Relaxed surfaces of Pd2GeGa (P21/m)

Miller indices refer to the conventional cell with roughly a = 5.8 Å, b = 3.5 Å, c = 6.4 Å, beta = 90.3°. A slab's termination, or an adsorbate's site, needn't be the most stable one. Unless it was free, the lattice is the bulk crystal's, which may come from another functional.

A (011) slab (6 Ga, 6 Ge and 12 Pd atoms), relaxed in RPBE:
24
Lattice="5.9518 0 0 0.0192 7.4159 0 0 0 22.3077" pbc="T T F"
Ge 1.902 0.91 7.336
Ga 1.09 4.608 7.552
Pd 5.939 2.368 8.001
Pd 3.013 6.138 8.033
Pd 2.916 3.037 8.281
Pd 0.1 6.827 8.282
Ge 4.139 0.894 8.957
Ga 4.768 4.581 9.046
Ga 1.121 2.92 10.246
Ge 1.856 6.636 10.239
Pd 5.909 0.719 11.03
Pd 2.992 4.467 11.082
Pd 2.979 1.365 11.226
Pd 0.062 5.113 11.278
Ga 4.85 2.912 12.061
Ge 4.134 6.612 12.069
Ga 1.203 1.252 13.262
Ge 1.832 4.938 13.351
Pd 3.055 2.795 14.027
Pd 5.89 6.421 14.025
Pd 0.032 3.465 14.307
Pd 2.977 7.11 14.275
Ga 4.881 1.224 14.756
Ge 4.069 4.923 14.972

A (011) slab with H added as an adsorbate (12 Ga, 12 Ge, 1 H and 24 Pd atoms), relaxed in RPBE with the first 24 atoms held:
49
Lattice="-5.9326 7.4159 0 -5.971 -7.4159 0 0 0 22.3077" pbc="T T F"
Ge -10.001 0.91 6.086
Ge -4.05 0.91 6.086
Ga -4.881 -2.808 6.302
Ga -4.862 4.608 6.302
Pd -5.983 -5.048 6.751
Pd -8.909 -1.278 6.783
Pd -2.958 -1.278 6.783
Pd -5.964 2.368 6.751
Pd -5.871 -0.589 7.032
Pd -8.988 3.037 7.031
Pd -3.036 3.037 7.031
Pd -5.852 6.827 7.032
Ge -7.765 0.894 7.707
Ge -1.813 0.894 7.707
Ga -7.154 -2.835 7.796
Ga -7.135 4.581 7.796
Ga -4.85 -4.495 8.996
Ge -10.066 -0.78 8.989
Ge -4.115 -0.78 8.989
Ga -4.83 2.92 8.996
Pd -6.013 -6.697 9.78
Pd -8.93 -2.949 9.832
Pd -2.979 -2.949 9.832
Pd -5.994 0.719 9.78
Pd -5.903 -2.311 10.039
Pd -8.926 1.36 9.985
Pd -2.974 1.356 9.987
Pd -5.883 5.113 10.008
Ga -7.071 -4.506 10.811
Ge -7.789 -0.805 10.815
Ge -1.832 -0.806 10.81
Ga -7.062 2.913 10.816
Ga -10.711 1.243 12.032
Ga -4.786 1.308 12.029
Ge -4.097 -2.473 12.14
Ge -4.161 4.946 12.105
Pd -6.018 -0.973 12.76
Pd -8.853 2.793 12.778
Pd -2.898 2.82 12.769
Pd -6.053 6.441 12.792
Pd -5.931 -3.941 13.049
Pd -8.939 -0.31 13.012
Pd -3.004 -0.269 12.954
Pd -5.965 3.482 13.059
Ga -1.082 1.239 13.535
Ga -7.034 1.237 13.553
Ge -7.837 -2.479 13.695
Ge -7.857 4.944 13.851
H -2.348 -2.388 15.366

A (011) slab with H added as an adsorbate (12 Ga, 12 Ge, 1 H and 24 Pd atoms), relaxed in RPBE with the first 24 atoms held:
49
Lattice="-5.9326 7.4159 0 -5.971 -7.4159 0 0 0 22.3077" pbc="T T F"
Ge -10.001 0.91 6.086
Ge -4.05 0.91 6.086
Ga -4.881 -2.808 6.302
Ga -4.862 4.608 6.302
Pd -5.983 -5.048 6.751
Pd -8.909 -1.278 6.783
Pd -2.958 -1.278 6.783
Pd -5.964 2.368 6.751
Pd -5.871 -0.589 7.032
Pd -8.988 3.037 7.031
Pd -3.036 3.037 7.031
Pd -5.852 6.827 7.032
Ge -7.765 0.894 7.707
Ge -1.813 0.894 7.707
Ga -7.154 -2.835 7.796
Ga -7.135 4.581 7.796
Ga -4.85 -4.495 8.996
Ge -10.066 -0.78 8.989
Ge -4.115 -0.78 8.989
Ga -4.83 2.92 8.996
Pd -6.013 -6.697 9.78
Pd -8.93 -2.949 9.832
Pd -2.979 -2.949 9.832
Pd -5.994 0.719 9.78
Pd -5.908 -2.304 10.049
Pd -8.915 1.366 9.983
Pd -2.982 1.372 9.973
Pd -5.899 5.12 10.068
Ga -7.09 -4.501 10.804
Ge -7.803 -0.802 10.832
Ge -1.85 -0.79 10.822
Ga -7.058 2.912 10.815
Ga -4.77 1.252 12.02
Ga -10.689 1.378 11.956
Ge -4.141 -2.447 12.106
Ge -4.125 4.876 12.067
Pd -6.075 -0.986 12.772
Pd -8.839 2.841 12.831
Pd -2.912 2.788 12.807
Pd -5.92 6.485 12.819
Pd -2.978 -0.272 13.021
Pd -5.948 -3.921 13.053
Pd -9.017 -0.3 13.1
Pd -5.947 3.479 13.064
Ga -7.047 1.227 13.517
Ga -1.063 1.262 13.537
Ge -7.879 -2.491 13.725
Ge -7.819 4.978 13.721
H -10.629 -0.349 13.891

A (011) slab with CO added as an adsorbate (1 C, 12 Ga, 12 Ge, 1 O and 24 Pd atoms), relaxed in RPBE with the first 24 atoms held:
50
Lattice="-5.9326 7.4159 0 -5.971 -7.4159 0 0 0 22.3077" pbc="T T F"
Ge -10.001 0.91 6.086
Ge -4.05 0.91 6.086
Ga -4.881 -2.808 6.302
Ga -4.862 4.608 6.302
Pd -5.983 -5.048 6.751
Pd -8.909 -1.278 6.783
Pd -2.958 -1.278 6.783
Pd -5.964 2.368 6.751
Pd -5.871 -0.589 7.032
Pd -8.988 3.037 7.031
Pd -3.036 3.037 7.031
Pd -5.852 6.827 7.032
Ge -7.765 0.894 7.707
Ge -1.813 0.894 7.707
Ga -7.154 -2.835 7.796
Ga -7.135 4.581 7.796
Ga -4.85 -4.495 8.996
Ge -10.066 -0.78 8.989
Ge -4.115 -0.78 8.989
Ga -4.83 2.92 8.996
Pd -6.013 -6.697 9.78
Pd -8.93 -2.949 9.832
Pd -2.979 -2.949 9.832
Pd -5.994 0.719 9.78
Pd -8.932 1.376 9.965
Pd -2.962 1.367 9.97
Pd -5.885 5.103 10.039
Pd -5.933 -2.295 10.05
Ga -7.068 -4.497 10.793
Ge -1.835 -0.806 10.814
Ga -7.048 2.904 10.788
Ge -7.844 -0.773 10.954
Ga -10.643 1.204 11.999
Ga -4.723 1.235 11.994
Ge -4.122 -2.488 12.083
Ge -4.074 4.931 12.099
Pd -6.017 -1.01 12.778
Pd -8.818 2.783 12.767
Pd -2.878 2.783 12.776
Pd -5.998 6.398 12.753
Pd -5.881 -3.99 13.026
Pd -2.983 -0.327 13.029
Pd -5.904 3.47 13.02
Pd -8.959 -0.322 13.382
Ga -1.043 1.204 13.444
Ga -6.954 1.229 13.492
Ge -7.762 -2.565 13.747
Ge -7.819 4.904 13.724
C -9.625 -0.059 15.227
O -10.018 0.12 16.297
